Relaxed structures from a DFT study of interstitial H near the interface of Si3N4 on the polar faces of GaN

They can include metastable forms and reference structures, such as a clean host or a free molecule. Learned potentials proposed many of the starting structures, and made any amorphous part.

A periodic cell (Ga150H43N292Si100, charge -1), relaxed in HSE06:
585
Lattice="11.0371 11.4701 0 -11.9201 11.4701 0 -0.2932 -0.2245 23.9293" pbc="T T T"
H -4.221 10.278 0.027
H 7.307 10.29 0.026
N -1.76 12.702 0.446
N 9.726 12.691 0.419
N 0.037 6.648 0.512
N -0.41 18.099 0.541
N -2.295 4.397 0.659
N 6.526 13.421 0.749
N -2.738 15.876 0.686
N 0.761 3.56 0.813
N 2.168 8.856 0.84
N -0.938 9.637 0.793
N -7.164 11.08 0.776
N 4.3 11.081 0.772
N -10.206 11.874 0.79
N -4.928 13.432 0.822
N -8.087 14.182 0.841
N 3.394 14.18 0.836
N 0.32 15.037 0.835
N -5.79 16.447 0.766
N 5.702 16.443 0.767
N 1.737 20.315 0.837
N -1.379 21.108 0.801
N 3.051 5.763 0.894
N -3.165 7.34 0.939
N -6.203 8.069 0.905
N 5.268 8.072 0.908
N 1.243 11.901 0.861
N 2.624 17.24 0.887
N -3.612 18.828 0.934
N -4.055 10.392 1.014
N 7.433 10.402 1.018
Ga 8.274 13.956 1.221
Ga 0.429 1.654 1.32
Ga -2.245 10.969 1.324
Ga -3.184 13.97 1.257
Ga -0.525 4.884 1.381
Ga 4.746 6.254 1.429
Ga 1.781 7.026 1.369
Ga -1.339 7.838 1.356
Ga 0.843 10.18 1.401
Ga 9.245 10.985 1.354
Ga 6.092 11.738 1.436
Ga -8.543 12.361 1.45
Ga -0.038 13.151 1.363
Ga -6.237 14.638 1.417
Ga 5.254 14.632 1.404
Ga -0.969 16.346 1.417
Ga 4.324 17.721 1.426
Ga 1.347 18.493 1.37
Ga -1.783 19.315 1.361
Ga 0.411 21.647 1.388
Ga 2.56 4.072 1.493
Ga -3.612 5.537 1.487
Ga -7.552 9.329 1.497
Ga 3.918 9.334 1.498
Ga -5.385 11.732 1.451
Ga 2.935 12.368 1.455
Ga 2.144 15.549 1.469
Ga -4.077 17.033 1.462
Ga -4.467 8.6 1.571
Ga 7.002 8.617 1.572
N 8.287 13.944 3.188
N 0.416 1.675 3.26
N -0.492 4.914 3.262
N -1.374 7.868 3.317
N -2.258 10.944 3.303
N 9.233 10.966 3.323
N -0.088 13.214 3.34
N -3.125 13.978 3.274
N -0.954 16.304 3.338
N -1.811 19.32 3.32
N 2.528 3.987 3.43
N -3.57 5.516 3.402
N 4.811 6.312 3.396
N 1.704 7.104 3.354
N -7.559 9.355 3.416
N 3.913 9.364 3.416
N 0.817 10.126 3.372
N -5.378 11.659 3.405
N 6.086 11.655 3.392
N -8.428 12.407 3.399
N 3.034 12.416 3.406
N -6.275 14.728 3.375
N 5.204 14.728 3.364
N 2.126 15.467 3.411
N -4.047 17.021 3.383
N 4.386 17.776 3.394
N 1.256 18.549 3.356
N 0.385 21.574 3.36
N -4.465 8.601 3.474
N 7.006 8.616 3.473
Ga 6.566 13.458 3.94
Ga -1.354 1.341 4.007
Ga 0.691 3.473 4.025
Ga -2.171 4.18 4.014
Ga 3.007 5.788 3.984
Ga -0.046 6.617 4.001
Ga -3.116 7.306 4.023
Ga 2.128 8.864 4.026
Ga -0.949 9.651 3.982
Ga -4.017 10.418 4.011
Ga 7.473 10.442 4.009
Ga -10.223 11.905 3.974
Ga 1.242 11.923 3.987
Ga -1.83 12.71 3.995
Ga -4.913 13.464 3.957
Ga -8.044 14.206 4.03
Ga 3.462 14.202 4.028
Ga 0.36 14.981 4
Ga -2.71 15.741 3.983
Ga -5.822 16.496 4.024
Ga 5.69 16.488 4.024
Ga 2.592 17.27 3.982
Ga -0.491 18.074 4.018
Ga -3.567 18.808 4.021
Ga 1.688 20.322 4.022
Ga -1.389 21.136 3.98
Ga -6.24 8.074 4.062
Ga 5.231 8.081 4.061
Ga -7.127 11.152 4.057
Ga 4.348 11.154 4.056
H -0.945 3.039 4.655
N -0.948 9.647 5.943
N -4.907 13.455 5.932
N 6.573 13.456 5.924
N -2.702 15.743 5.936
N 2.578 17.273 5.949
N -1.386 21.107 5.943
N 0.861 3.521 6.014
N -2.301 4.313 5.998
N 3.032 5.809 5.954
N -0.064 6.579 5.959
N -3.138 7.353 5.968
N -6.25 8.094 5.998
N 5.23 8.095 5.996
N -9.345 8.871 5.973
N 2.133 8.875 5.976
N -4.022 10.416 5.964
N 7.453 10.407 5.965
N -7.132 11.157 6.002
N 4.347 11.158 6.002
N -10.229 11.925 5.957
N 1.249 11.927 5.963
N -1.824 12.693 5.96
N 9.648 12.655 6.001
N -8.005 14.209 5.984
N 3.464 14.211 5.98
N 0.369 14.979 5.956
N -5.8 16.501 5.967
N 5.665 16.504 5.969
N -0.505 18.047 5.966
N -3.574 18.811 5.964
Ga 0.378 1.739 6.622
Ga -2.7 2.498 6.585
Ga 2.6 4.027 6.617
Ga -0.5 4.774 6.591
Ga -3.611 5.568 6.586
Ga 4.787 6.301 6.6
Ga 1.711 7.078 6.591
Ga -1.373 7.87 6.6
Ga -4.473 8.627 6.579
Ga 7.005 8.624 6.577
Ga -7.582 9.369 6.612
Ga 3.898 9.37 6.613
Ga 0.811 10.149 6.619
Ga -10.668 10.153 6.617
Ga -2.261 10.909 6.612
Ga 9.216 10.896 6.622
Ga -5.359 11.679 6.599
Ga 6.127 11.681 6.595
Ga -8.475 12.436 6.619
Ga 3.009 12.434 6.62
Ga -0.059 13.2 6.622
Ga -3.154 13.961 6.585
Ga -6.241 14.71 6.591
Ga 5.241 14.711 6.588
Ga 2.139 15.491 6.598
Ga -0.938 16.256 6.592
Ga -4.034 17.022 6.566
Ga 4.34 17.767 6.6
Ga 1.272 18.553 6.594
Ga -1.813 19.344 6.602
N -2.72 2.495 8.549
N -3.61 5.576 8.528
N 1.719 7.087 8.539
N -4.483 8.63 8.527
N 6.998 8.625 8.525
N -3.158 13.966 8.541
N -6.247 14.706 8.547
N 5.227 14.706 8.546
N -0.926 16.258 8.546
N -4.037 17.034 8.506
N 1.275 18.556 8.538
N 0.393 1.725 8.608
N 2.594 4.022 8.581
N -0.485 4.792 8.556
N -6.694 6.288 8.551
N 4.793 6.289 8.551
N -1.369 7.904 8.555
N -7.585 9.355 8.555
N 3.895 9.356 8.555
N -10.66 10.146 8.594
N 0.818 10.148 8.593
N -2.263 10.909 8.575
N 9.214 10.897 8.589
N -5.37 11.665 8.564
N 6.109 11.664 8.563
N -8.471 12.435 8.58
N 3.007 12.435 8.578
N -0.051 13.197 8.597
N 2.137 15.488 8.559
N -1.809 19.369 8.555
Ga -2.275 4.303 9.123
Ga -0.053 6.598 9.14
Ga -3.145 7.359 9.128
Ga -6.244 8.08 9.141
Ga 5.237 8.081 9.141
Ga -2.713 15.769 9.129
Ga -0.494 18.069 9.14
Ga -3.584 18.824 9.122
Ga -1.39 1.225 9.19
Ga 0.839 3.515 9.235
Ga -5.355 5.017 9.164
Ga 3.018 5.802 9.205
Ga -9.344 8.858 9.22
Ga 2.135 8.857 9.218
Ga -4.035 10.398 9.19
Ga 7.443 10.395 9.192
Ga -7.158 11.14 9.176
Ga 4.323 11.14 9.175
Ga -1.831 12.697 9.193
Ga -4.924 13.448 9.188
Ga 6.555 13.449 9.188
Ga -8.016 14.218 9.221
Ga 3.459 14.219 9.213
Ga 0.395 14.983 9.239
Ga -5.79 16.486 9.157
Ga 2.572 17.269 9.2
Ga -0.931 9.676 9.281
Ga -10.212 11.912 9.281
Ga 1.268 11.91 9.279
Ga -1.371 21.145 9.286
N -3.133 7.379 11.044
N -3.574 18.845 11.039
N -1.413 1.241 11.137
N -2.279 4.339 11.055
N -5.339 4.98 11.117
N -0.058 6.635 11.063
N -6.231 8.042 11.081
N 5.248 8.043 11.081
N -7.196 11.088 11.115
N 4.282 11.089 11.114
N -1.854 12.712 11.136
N -2.719 15.807 11.055
N -5.776 16.451 11.111
N 2.564 17.271 11.148
N -0.5 18.102 11.062
N 0.833 3.528 11.24
N 3.008 5.805 11.152
N -9.332 8.83 11.181
N 2.147 8.832 11.179
N -4.048 10.393 11.162
N 7.429 10.391 11.166
N -4.924 13.43 11.159
N 6.551 13.429 11.16
N -8.018 14.223 11.178
N 3.455 14.225 11.171
N 0.389 14.997 11.237
N -0.923 9.741 11.319
N -10.198 11.894 11.267
N 1.278 11.895 11.261
N -1.363 21.208 11.323
Ga -0.516 4.865 11.647
Ga -2.703 2.562 11.694
Ga -3.605 5.62 11.713
Ga -6.681 6.247 11.71
Ga 4.801 6.248 11.708
Ga -1.386 7.895 11.734
Ga -4.48 8.584 11.708
Ga 7 8.583 11.707
Ga -7.547 9.277 11.746
Ga 3.932 9.278 11.745
Ga -5.442 11.626 11.717
Ga 6.036 11.626 11.719
Ga -3.144 14.032 11.698
Ga -0.957 16.335 11.653
Ga -4.046 17.09 11.716
Ga -1.828 19.364 11.734
Ga 0.355 1.712 11.843
Ga 1.675 7.051 11.818
Ga -0.086 13.181 11.844
Ga -6.25 14.685 11.776
Ga 5.226 14.684 11.775
Ga 1.233 18.52 11.818
Ga 2.607 4.052 11.92
Ga -2.348 10.999 11.861
Ga 9.13 10.999 11.858
Ga -8.426 12.43 11.861
Ga 3.05 12.43 11.858
Ga 2.165 15.52 11.921
Ga -10.548 10.103 12.006
Ga 0.93 10.103 12.003
H 0.214 1.519 13.389
H -8.157 12.583 13.449
H 3.303 12.581 13.444
H -0.227 12.991 13.389
N -2.533 2.947 13.549
N -0.682 5.195 13.585
N -3.394 5.769 13.632
N -6.465 6.09 13.607
N 5.019 6.088 13.605
N -1.487 7.812 13.632
N -4.499 8.27 13.598
N 6.981 8.269 13.597
N -5.811 11.476 13.552
N 5.665 11.479 13.554
N -2.972 14.417 13.551
N -1.122 16.663 13.588
N -3.834 17.237 13.632
N -1.928 19.279 13.632
N 1.395 7.13 13.741
N -7.423 8.669 13.744
N 4.056 8.669 13.743
N 0.954 18.597 13.742
N 2.951 4.273 13.801
N 2.506 15.743 13.802
N -2.895 11.468 13.941
N 8.583 11.468 13.941
N -6.343 14.595 13.874
N 5.133 14.595 13.876
H -0.015 4.533 14.005
N -9.911 9.809 13.962
N 1.566 9.812 13.96
H -0.456 16.001 14.01
Si -2.322 4.568 14.075
H -7.215 9.602 14.126
H 4.265 9.603 14.125
H -5.374 14.847 14.097
H 6.102 14.848 14.093
Si -2.763 16.037 14.078
Si -3.081 7.408 14.15
Si -5.986 7.598 14.196
Si 5.493 7.598 14.194
Si -3.522 18.877 14.151
Si -0.223 6.831 14.263
Si -0.664 18.3 14.266
Si -7.368 16.108 14.36
Si 4.108 16.108 14.362
H 0.456 2.653 14.459
Si 2.38 8.335 14.481
H -2.156 10.973 14.489
H 9.321 10.973 14.488
H 0.013 14.123 14.465
Si 1.94 19.803 14.483
Si -4.518 11.179 14.624
Si 6.96 11.18 14.624
Si -6.317 12.801 14.581
Si 5.166 12.804 14.586
Si -3.08 13.183 14.714
Si 8.4 13.184 14.713
N 0.558 3.394 15.155
N 0.114 14.865 15.16
Si 2.178 3.907 15.27
Si -10.579 10.592 15.256
Si 0.899 10.595 15.255
N -4.661 12.843 15.286
N 6.82 12.843 15.288
Si 1.735 15.378 15.273
N -10.394 12.268 15.51
N 1.083 12.271 15.511
N -2.27 4.319 15.742
N -0.803 10.646 15.678
N -2.713 15.79 15.745
N -1.243 22.113 15.678
N -8.552 14.207 15.847
N 2.925 14.209 15.849
N -1.372 1.833 15.906
N -5.787 7.643 15.907
N 5.691 7.643 15.905
N -3.013 7.851 15.857
N -4.891 10.171 15.927
N 6.588 10.171 15.927
N -7.26 11.932 15.903
N 4.218 11.934 15.905
N -1.816 13.304 15.909
N -3.455 19.32 15.858
N -0.393 6.781 16.012
N -0.835 18.25 16.015
N -7.219 16.296 16.09
N 4.257 16.298 16.092
Si -0.861 3.456 16.168
N -8.675 8.036 16.172
N 2.804 8.039 16.17
Si -1.304 14.927 16.173
Si -0.095 0.8 16.281
Si -0.537 12.272 16.282
Si -8.895 12.645 16.279
Si 2.582 12.647 16.281
H -2.428 5.106 16.355
N 1.948 5.25 16.403
Si -4.443 8.584 16.437
Si 7.035 8.584 16.437
H -2.873 16.577 16.357
N 1.504 16.721 16.405
Si -1.675 7.578 16.896
Si -7.103 7.925 16.901
Si 4.376 7.925 16.9
N -10.19 10.021 16.896
N 1.289 10.024 16.893
Si -6.206 10.863 16.918
Si 5.272 10.863 16.918
Si -2.117 19.047 16.899
Si -7.388 14.806 16.983
Si 4.088 14.807 16.986
H -5.51 13.513 17.065
H 5.966 13.516 17.063
Si 3.443 5.389 17.204
Si 0.49 5.746 17.151
Si 2.999 16.861 17.206
Si 0.048 17.217 17.156
Si -0.363 10.195 17.297
Si -0.804 21.664 17.298
N -7.234 9.574 17.522
N 4.245 9.574 17.52
N -0.411 4.21 17.608
Si -8.967 9.158 17.599
Si 2.511 9.161 17.595
N -0.853 15.68 17.614
N -6.235 13.819 17.718
N 5.241 13.819 17.717
H -4.667 6.05 17.84
H -5.109 17.516 17.844
N -1.178 8.911 17.932
N -9.327 12.821 17.924
N 2.148 12.825 17.926
N -1.618 20.379 17.935
N -0.142 0.31 18.001
N -0.584 11.782 18.003
N -2.078 6.428 18.088
N 4.063 6.694 18.099
N -2.52 17.897 18.092
N 3.618 18.166 18.102
N 3.499 3.999 18.202
N -4.397 8.767 18.151
N 7.082 8.765 18.15
N -5.079 11.588 18.174
N 6.401 11.587 18.172
N 3.053 15.47 18.204
H -9.869 12.08 18.338
H 1.606 12.083 18.339
N 0.602 6.746 18.58
N 0.16 18.214 18.587
H -3.186 13.612 18.694
H 8.295 13.61 18.68
Si -3.549 5.99 18.796
Si -3.991 17.459 18.8
Si -4.114 10.359 18.876
Si 7.366 10.358 18.875
Si -9.241 14.193 18.939
Si 2.233 14.196 18.942
Si -1.418 3.888 19.045
N -1.826 2.206 19.111
N -2.267 13.677 19.119
Si -1.858 15.358 19.052
Si -6.024 12.746 19.154
Si 5.457 12.744 19.151
N -3.124 4.423 19.334
N -9.368 8.841 19.332
N 2.11 8.844 19.326
N -3.564 15.895 19.343
Si -1.112 0.683 19.417
Si -0.91 6.511 19.373
Si -1.554 12.152 19.42
Si -1.353 17.981 19.378
N -2.502 10.672 19.492
N 8.977 10.67 19.491
Si -1.373 9.295 19.632
Si -1.813 20.765 19.636
Si -4.976 8.122 19.716
Si 6.501 8.122 19.716
Si 4.276 6.272 19.82
Si 3.835 17.743 19.823
Si 1.604 7.262 19.928
N 4.534 11.399 19.949
Si 1.161 18.732 19.937
N 1.307 3.026 19.961
N -6.941 11.397 19.953
N 0.86 14.498 19.968
N -0.545 4.974 20.067
N -8.092 13.753 20.112
N 3.377 13.758 20.12
N -0.988 16.446 20.076
N -3.981 6.856 20.245
N -6.494 16.369 20.176
N 4.982 16.369 20.172
N -4.423 18.327 20.248
N 2.565 5.857 20.26
N -1.585 7.773 20.311
N -6.582 7.922 20.267
N 4.894 7.921 20.265
N -4.838 9.751 20.314
N 6.638 9.75 20.311
N 2.122 17.328 20.269
N -2.027 19.242 20.317
Si -4.37 4.044 20.433
N -5.519 13.947 20.363
N 5.956 13.948 20.358
Si -4.81 15.514 20.441
N -9.777 11.785 20.499
N 1.696 11.787 20.5
Si 1.127 4.654 20.605
N -0.027 9.889 20.577
Si -9.758 10.06 20.573
Si 1.719 10.061 20.568
Si 0.684 16.125 20.614
N -0.466 21.356 20.581
Si -6.695 9.737 20.8
Si 4.78 9.737 20.797
Si -8.144 12.194 20.803
Si 3.33 12.196 20.799
Si -7.022 14.829 20.76
Si 4.455 14.83 20.759
Si 1.134 1.596 21.047
N -0.484 0.928 21.128
H -0.384 10.7 21.095
N -0.929 12.402 21.138
Si 0.69 13.069 21.053
H -0.823 22.171 21.096
Si -2.786 7.368 21.467
N 0.697 7.36 21.53
H 0.153 8.22 21.482
Si -3.231 18.841 21.47
N 0.252 18.828 21.546
H -0.292 19.688 21.498
N -8.336 9.884 21.665
N 3.138 9.885 21.66
Si -4.216 10.088 21.913
Si 7.257 10.093 21.911
N 7.924 11.747 22.136
N -4.116 4.299 22.164
N -3.549 11.745 22.152
N -4.558 15.769 22.177
N 0.774 4.829 22.309
N -1.933 6.022 22.346
N -3.278 8.739 22.316
N 8.194 8.741 22.317
N 0.33 16.297 22.322
N -5.947 10.144 22.396
N 5.527 10.143 22.393
N -7.403 15.095 22.415
N 4.078 15.097 22.415
N -2.377 17.494 22.361
Si -1.671 1.249 22.501
N 1.68 2.302 22.525
N -1.354 3.027 22.502
H -4.351 12.286 22.49
H 7.124 12.289 22.48
N -7.844 12.404 22.476
N 3.627 12.401 22.472
Si -2.113 12.724 22.51
N 1.233 13.77 22.536
N -1.799 14.499 22.525
H -5.989 6.105 22.567
H 5.485 6.108 22.566
Si -0.166 6.236 22.633
Si -0.611 17.702 22.647
Si -2.508 4.389 22.826
Si -2.952 15.863 22.841
Si -6.137 16.183 22.947
Si 5.352 16.18 22.948
Si 0.38 3.35 23.029
Si -7.423 10.823 22.958
Si 4.052 10.823 22.955
Si 2.987 13.87 23.047
Si -0.063 14.819 23.044
Si -8.497 13.87 23.05
H 1.928 8.637 23.75
H -1.297 9.397 23.704
H 1.5 20.093 23.747
H -1.752 20.877 23.713
H -6.454 7.895 23.817
H 5.017 7.899 23.82
H -3.512 7.252 23.858
H -3.957 18.762 23.855
